Relaxed structures: Fm-3m KF(100) on P63mc InN(11-20)

5 cells of KF(100) on 2 of InN(11-20), with [031] along [1-101]; the film is strained by +4.0% and −3.0% in the plane and +0.1% along its normal. The learned potential PET-MAD placed the film on the substrate, for up to three pairs of terminations. DFT then relaxed up to 6 Å on each side of the interface, with the rest of the substrate held and the rest of the film rigid, and the same atoms of each slab alone.

The interface (35 F, 52 In, 35 K and 52 N atoms), relaxed in r2SCAN+rVV10:
174
Lattice="5.723 6.1322 0 -5.723 6.1322 0 0 0 53.76" pbc="T T F"
N 0.711 1.997 6.914
N -2.15 4.13 6.917
N 3.573 4.13 6.917
N 0.712 8.13 6.914
In -0.124 3.882 7.166
In -2.986 8.377 7.163
In 2.737 8.377 7.163
In -0.124 10.014 7.166
In 0.01 0.993 8.666
In -2.851 5.137 8.668
N 0.709 5.1 8.712
In 2.872 5.137 8.668
In 0.01 7.125 8.666
N -2.153 7.163 8.711
N 3.57 7.163 8.711
N 0.709 11.232 8.712
N 0.695 2.032 10.467
N -2.167 4.099 10.468
In 0.003 4.077 10.506
N 3.556 4.099 10.468
In -2.858 8.185 10.505
N 0.695 8.164 10.467
In 2.865 8.185 10.505
In 0.003 10.209 10.506
In 0.011 1.022 12.247
In -2.851 5.11 12.247
N 0.705 5.11 12.247
In 2.872 5.11 12.247
N -2.157 7.154 12.247
In 0.011 7.154 12.247
N 3.566 7.154 12.247
N 0.705 11.242 12.247
N 0.705 2.044 14.017
N -2.157 4.088 14.017
In 0.011 4.088 14.017
N 3.566 4.088 14.017
In -2.851 8.176 14.017
N 0.705 8.176 14.017
In 2.872 8.176 14.017
In 0.011 10.22 14.017
In 0.011 1.022 15.787
In -2.851 5.11 15.787
N 0.705 5.11 15.787
In 2.872 5.11 15.787
N -2.157 7.154 15.787
In 0.011 7.154 15.787
N 3.566 7.154 15.787
N 0.705 11.242 15.787
N 0.705 2.044 17.558
N -2.157 4.088 17.558
In 0.011 4.088 17.558
N 3.566 4.088 17.558
In -2.851 8.176 17.558
N 0.705 8.176 17.558
In 2.872 8.176 17.558
In 0.011 10.22 17.558
In 0.011 1.022 19.328
In -2.851 5.11 19.328
N 0.705 5.11 19.328
In 2.872 5.11 19.328
N -2.157 7.154 19.328
In 0.011 7.154 19.328
N 3.566 7.154 19.328
N 0.705 11.242 19.328
N 0.705 2.044 21.098
N -2.157 4.088 21.098
In 0.011 4.088 21.098
N 3.566 4.088 21.098
In -2.851 8.176 21.098
N 0.705 8.176 21.098
In 2.872 8.176 21.098
In 0.011 10.22 21.098
In 0.011 1.022 22.868
In -2.851 5.11 22.868
N 0.705 5.11 22.868
In 2.872 5.11 22.868
N -2.157 7.154 22.868
In 0.011 7.154 22.868
N 3.566 7.154 22.868
N 0.705 11.242 22.868
N 0.712 2.043 24.622
N -2.162 4.094 24.64
In 0.013 4.085 24.606
N 3.555 4.103 24.646
In -2.84 8.189 24.648
In 2.845 8.179 24.594
In -0.004 10.21 24.634
N 0.681 8.162 24.652
N 3.576 7.12 26.348
In 0.013 0.995 26.394
N 0.725 5.129 26.383
In -2.875 5.177 26.403
N 0.695 11.234 26.414
In 2.898 5.075 26.496
N -2.176 7.194 26.473
In -0.009 7.157 26.484
In -0.169 3.884 27.848
In 2.741 8.386 27.818
In -0.031 10.12 28.113
N 0.626 2.005 28.163
N -2.191 4.159 28.158
N 0.733 8.143 28.218
In -3.006 8.318 28.151
N 3.59 4.096 28.262
F 0.795 10.678 30.066
F -3.092 7.842 30.325
K -0.058 0.826 30.64
K -2.262 5.385 30.686
K 1.257 4.438 30.957
K 2.182 7.922 31.037
K -1.139 9.264 31.043
F -1.116 3.115 31.115
F 3.461 5.686 31.24
F -0.048 6.682 31.22
F 0.077 0.652 33.602
K -1.125 3.099 33.634
F 1.223 4.26 33.613
F -2.352 5.538 33.598
K -3.392 7.976 33.61
F 2.226 8.089 33.644
F -1.131 9.24 33.637
K 3.462 5.625 33.705
K -0.02 6.707 33.693
K 1.121 10.497 33.68
K 0.012 0.649 36.283
F -1.133 3.102 36.283
K 1.156 4.328 36.283
K -2.278 5.554 36.283
F 3.446 5.554 36.283
F 0.012 6.781 36.283
F -3.422 8.007 36.283
K 2.301 8.007 36.283
K -1.133 9.234 36.283
F 1.156 10.46 36.283
F 0.012 0.649 38.923
K -1.133 3.102 38.923
F 1.156 4.328 38.923
F -2.278 5.554 38.923
K 3.446 5.554 38.923
K 0.012 6.781 38.923
K -3.422 8.007 38.923
F 2.301 8.007 38.923
F -1.133 9.234 38.923
K 1.156 10.46 38.923
K 0.012 0.649 41.563
F -1.133 3.102 41.563
K 1.156 4.328 41.563
K -2.278 5.554 41.563
F 3.446 5.554 41.563
F 0.012 6.781 41.563
F -3.422 8.007 41.563
K 2.301 8.007 41.563
K -1.133 9.234 41.563
F 1.156 10.46 41.563
F 0.016 0.653 44.216
K -1.124 3.109 44.205
F 1.16 4.333 44.216
F -2.273 5.559 44.216
K 3.454 5.562 44.205
K 0.02 6.789 44.205
K -3.413 8.015 44.205
F 2.305 8.012 44.216
F -1.129 9.239 44.216
K 1.165 10.468 44.205
K 0.011 0.649 46.846
F -1.133 3.1 46.823
K 1.155 4.328 46.846
K -2.278 5.555 46.846
F 3.445 5.553 46.823
F 0.011 6.779 46.823
F -3.423 8.006 46.823
K 2.3 8.008 46.846
K -1.134 9.234 46.846
F 1.156 10.459 46.823

The strained slab of Fm-3m KF(100) alone (35 F and 35 K atoms), relaxed in r2SCAN+rVV10:
70
Lattice="5.723 6.1322 0 -5.723 6.1322 0 0 0 30.24" pbc="T T F"
K 0.014 0.651 7.196
F -1.131 3.104 7.216
K 1.158 4.33 7.196
K -2.276 5.557 7.196
F 3.447 5.556 7.216
F 0.013 6.783 7.216
F -3.42 8.009 7.216
K 2.303 8.01 7.196
K -1.131 9.236 7.196
F 1.158 10.462 7.216
F 0.013 0.651 9.833
K -1.131 3.104 9.842
F 1.158 4.331 9.833
F -2.276 5.557 9.833
K 3.448 5.557 9.842
K 0.014 6.783 9.842
K -3.42 8.01 9.842
F 2.303 8.01 9.833
F -1.131 9.236 9.833
K 1.158 10.463 9.842
K 0.014 0.651 12.48
F -1.13 3.104 12.48
K 1.159 4.33 12.48
K -2.275 5.557 12.48
F 3.448 5.557 12.48
F 0.014 6.783 12.48
F -3.42 8.01 12.48
K 2.303 8.01 12.48
K -1.13 9.236 12.48
F 1.159 10.463 12.48
F 0.014 0.651 15.12
K -1.13 3.104 15.12
F 1.159 4.33 15.12
F -2.275 5.557 15.12
K 3.448 5.557 15.12
K 0.014 6.783 15.12
K -3.42 8.01 15.12
F 2.303 8.01 15.12
F -1.13 9.236 15.12
K 1.159 10.463 15.12
K 0.014 0.651 17.76
F -1.13 3.104 17.76
K 1.159 4.33 17.76
K -2.275 5.557 17.76
F 3.448 5.557 17.76
F 0.014 6.783 17.76
F -3.42 8.01 17.76
K 2.303 8.01 17.76
K -1.13 9.236 17.76
F 1.159 10.463 17.76
F 0.018 0.656 20.413
K -1.122 3.112 20.402
F 1.163 4.335 20.413
F -2.271 5.562 20.413
K 3.457 5.565 20.402
K 0.023 6.791 20.402
K -3.411 8.018 20.402
F 2.308 8.015 20.413
F -1.126 9.241 20.413
K 1.167 10.47 20.402
K 0.013 0.651 23.044
F -1.131 3.102 23.02
K 1.158 4.331 23.044
K -2.276 5.557 23.044
F 3.448 5.555 23.02
F 0.014 6.782 23.02
F -3.42 8.008 23.02
K 2.303 8.01 23.044
K -1.131 9.236 23.044
F 1.158 10.461 23.02
